Relaxed structures: F-43m GaAs(110) on P-3m1 Ba3MgNb2O9(11-20)

3 cells of GaAs(110) on 1 of Ba3MgNb2O9(11-20), with [1-1-2] along [0001]; the film is strained by +2.2% and +2.0% in the plane and −1.0% along its normal. The learned potential PET-MAD placed the film on the substrate, for up to three pairs of terminations. DFT then relaxed up to 6 Å on each side of the interface, with the rest of the substrate held and the rest of the film rigid, and the same atoms of each slab alone.

The interface (36 As, 21 Ba, 36 Ga, 7 Mg, 14 Nb and 63 O atoms), relaxed in r2SCAN+rVV10:
177
Lattice="7.0718 0 0 0 9.9798 0 0 0 57.6" pbc="T T F"
O 4.806 4.136 7.078
O 2.356 5.951 7.156
O 0.17 2.381 7.364
Ba 2.38 3.408 8.085
Nb 5.79 3.184 8.253
O 4.673 1.572 8.35
Ba 4.766 6.402 8.413
O 2.204 8.438 8.366
O 0.069 5.145 8.487
Nb 1.397 6.604 8.541
Ba 0.015 0.077 8.56
Mg 3.486 9.957 8.733
O 4.799 4.097 9.811
O 7.027 7.564 9.786
O 2.245 0.911 9.873
O 2.428 5.938 9.921
O 4.769 9.073 9.872
O 6.997 2.426 10.029
Nb 1.239 1.742 11.319
Ba 4.705 1.726 11.322
O 2.304 3.313 11.334
Mg 3.589 4.96 11.316
Ba 7.038 4.958 11.284
O 4.804 6.685 11.342
Nb 5.828 8.313 11.329
O 0.001 9.942 11.334
Ba 2.358 8.35 11.412
O 2.307 0.854 12.732
O 4.765 9.126 12.732
O 0 2.495 12.771
O 4.765 4.136 12.81
O 2.307 5.844 12.81
O 0 7.485 12.771
Ba 0 0 14.212
Mg 3.536 0 14.212
O 4.765 1.708 14.212
Ba 2.356 3.327 14.212
Nb 5.804 3.327 14.212
O 0 4.99 14.212
Nb 1.267 6.653 14.212
Ba 4.716 6.653 14.212
O 2.307 8.271 14.212
O 4.765 4.136 15.613
O 2.307 5.844 15.613
O 2.307 0.854 15.691
O 0 2.495 15.652
O 0 7.485 15.652
O 4.765 9.126 15.691
O 0 0 17.093
Nb 1.267 1.663 17.093
Ba 4.716 1.663 17.093
O 2.307 3.282 17.093
Ba 0 4.99 17.093
Mg 3.536 4.99 17.093
O 4.765 6.698 17.093
Ba 2.356 8.316 17.093
Nb 5.804 8.316 17.093
O 2.307 0.854 18.494
O 0 2.495 18.533
O 0 7.485 18.533
O 4.765 9.126 18.494
O 4.765 4.136 18.572
O 2.307 5.844 18.572
Ba 0 0 19.974
Mg 3.536 0 19.974
O 4.765 1.708 19.974
Ba 2.356 3.327 19.974
Nb 5.804 3.327 19.974
O 0 4.99 19.974
Nb 1.267 6.653 19.974
Ba 4.716 6.653 19.974
O 2.307 8.271 19.974
O 0 2.495 21.414
O 4.765 4.136 21.375
O 2.307 5.844 21.375
O 0 7.485 21.414
O 2.307 0.854 21.453
O 4.765 9.126 21.453
Ba 4.714 1.694 22.839
O 2.313 3.3 22.821
Mg 3.575 4.948 22.843
O 4.77 6.696 22.813
Ba 2.354 8.341 22.805
Nb 5.812 8.319 22.844
Nb 1.264 1.705 22.871
Ba 7.065 4.958 22.863
O 7.069 9.951 22.883
O 0.001 2.528 24.206
O 2.275 0.951 24.308
O 4.822 4.101 24.331
O 7.021 7.44 24.348
O 4.774 9.068 24.314
O 2.433 5.812 24.392
O 2.124 8.426 25.451
O 4.729 1.654 25.585
Ba 4.742 6.456 25.601
Nb 1.329 6.622 25.648
Mg 3.456 9.968 25.582
O 0.134 5.063 25.708
Nb 5.84 3.155 25.771
Ba 7.015 9.873 25.781
Ba 2.395 3.277 25.957
O 0.032 2.155 26.876
O 4.889 4.144 27.095
O 2.328 6.592 27.24
As 2.854 0.44 28.269
As 5.536 7.374 28.459
Ga 3.048 7.853 28.608
Ga 0.735 1.782 28.739
As 0.898 4.17 28.725
Ga 5.619 4.862 28.754
Ga 4.095 1.396 30.33
As 6.461 0.625 30.45
As 4.196 3.918 30.521
Ga 6.564 8.13 30.531
As 1.832 7.275 30.63
Ga 1.904 4.832 30.733
As 2.993 0.658 32.44
Ga 0.621 1.45 32.47
Ga 5.387 4.754 32.504
As 5.365 7.265 32.497
Ga 3.044 8.172 32.535
As 0.641 3.921 32.58
As 6.534 0.625 34.48
Ga 4.194 1.467 34.481
As 4.177 3.951 34.48
Ga 1.837 4.793 34.481
As 1.819 7.278 34.48
Ga 6.552 8.12 34.481
As 2.998 0.625 36.458
Ga 0.659 1.467 36.458
As 0.641 3.951 36.458
Ga 5.373 4.793 36.458
As 5.355 7.278 36.458
Ga 3.016 8.12 36.458
As 6.534 0.625 38.435
Ga 4.194 1.467 38.436
As 4.177 3.951 38.435
Ga 1.837 4.793 38.436
As 1.819 7.278 38.435
Ga 6.552 8.12 38.436
As 2.998 0.625 40.413
Ga 0.659 1.467 40.413
As 0.641 3.951 40.413
Ga 5.373 4.793 40.413
As 5.355 7.278 40.413
Ga 3.016 8.12 40.413
As 6.534 0.625 42.39
Ga 4.194 1.467 42.391
As 4.177 3.951 42.39
Ga 1.837 4.793 42.391
As 1.819 7.278 42.39
Ga 6.552 8.12 42.391
As 2.998 0.625 44.368
Ga 0.659 1.467 44.368
As 0.641 3.951 44.368
Ga 5.373 4.793 44.368
As 5.355 7.278 44.368
Ga 3.016 8.12 44.368
Ga 4.203 1.473 46.333
Ga 1.845 4.799 46.333
Ga 6.56 8.126 46.333
As 6.551 0.637 46.357
As 4.194 3.963 46.357
As 1.837 7.29 46.357
As 2.987 0.616 48.316
As 0.63 3.943 48.316
As 5.344 7.269 48.316
Ga 0.649 1.461 48.397
Ga 5.364 4.787 48.397
Ga 3.006 8.114 48.397
Ga 4.532 1.696 49.849
Ga 2.175 5.023 49.849
Ga 6.889 8.349 49.849
As 6.673 0.716 50.509
As 4.316 4.042 50.509
As 1.959 7.369 50.509

The strained slab of F-43m GaAs(110) alone (36 As and 36 Ga atoms), relaxed in r2SCAN+rVV10:
72
Lattice="7.0718 0 0 0 9.9798 0 0 0 35.84" pbc="T T F"
As 3.09 0.701 6.847
As 0.733 4.028 6.847
As 5.447 7.354 6.847
Ga 0.953 1.686 7.507
Ga 5.668 5.013 7.507
Ga 3.311 8.339 7.507
As 6.481 0.602 9.033
Ga 4.142 1.446 8.953
As 4.124 3.929 9.033
Ga 1.785 4.773 8.952
As 1.767 7.255 9.033
Ga 6.499 8.099 8.953
As 2.979 0.626 10.985
Ga 0.628 1.463 11.014
As 0.622 3.953 10.985
Ga 5.343 4.789 11.014
As 5.337 7.279 10.985
Ga 2.986 8.116 11.014
As 6.495 0.619 12.977
Ga 4.155 1.461 12.977
As 4.137 3.946 12.977
Ga 1.798 4.788 12.977
As 1.78 7.272 12.977
Ga 6.512 8.114 12.977
As 2.959 0.619 14.955
Ga 0.619 1.461 14.955
As 0.602 3.946 14.955
Ga 5.334 4.788 14.955
As 5.316 7.272 14.955
Ga 2.977 8.114 14.955
As 6.495 0.619 16.932
Ga 4.155 1.461 16.932
As 4.137 3.946 16.932
Ga 1.798 4.788 16.932
As 1.78 7.272 16.932
Ga 6.512 8.114 16.932
As 2.959 0.619 18.91
Ga 0.619 1.461 18.91
As 0.602 3.946 18.91
Ga 5.334 4.788 18.91
As 5.316 7.272 18.91
Ga 2.977 8.114 18.91
As 6.495 0.619 20.887
Ga 4.155 1.461 20.887
As 4.137 3.946 20.887
Ga 1.798 4.788 20.887
As 1.78 7.272 20.887
Ga 6.512 8.114 20.887
As 2.959 0.619 22.865
Ga 0.619 1.461 22.865
As 0.602 3.946 22.865
Ga 5.334 4.788 22.865
As 5.316 7.272 22.865
Ga 2.977 8.114 22.865
Ga 4.163 1.467 24.83
Ga 1.806 4.794 24.83
Ga 6.521 8.12 24.83
As 6.512 0.631 24.854
As 4.155 3.958 24.854
As 1.798 7.285 24.854
As 2.948 0.611 26.812
As 0.591 3.937 26.812
As 5.305 7.264 26.812
Ga 0.61 1.455 26.894
Ga 5.324 4.782 26.894
Ga 2.967 8.108 26.894
Ga 4.493 1.69 28.346
Ga 2.135 5.017 28.346
Ga 6.85 8.344 28.346
As 6.634 0.71 29.006
As 4.276 4.037 29.006
As 1.919 7.363 29.006
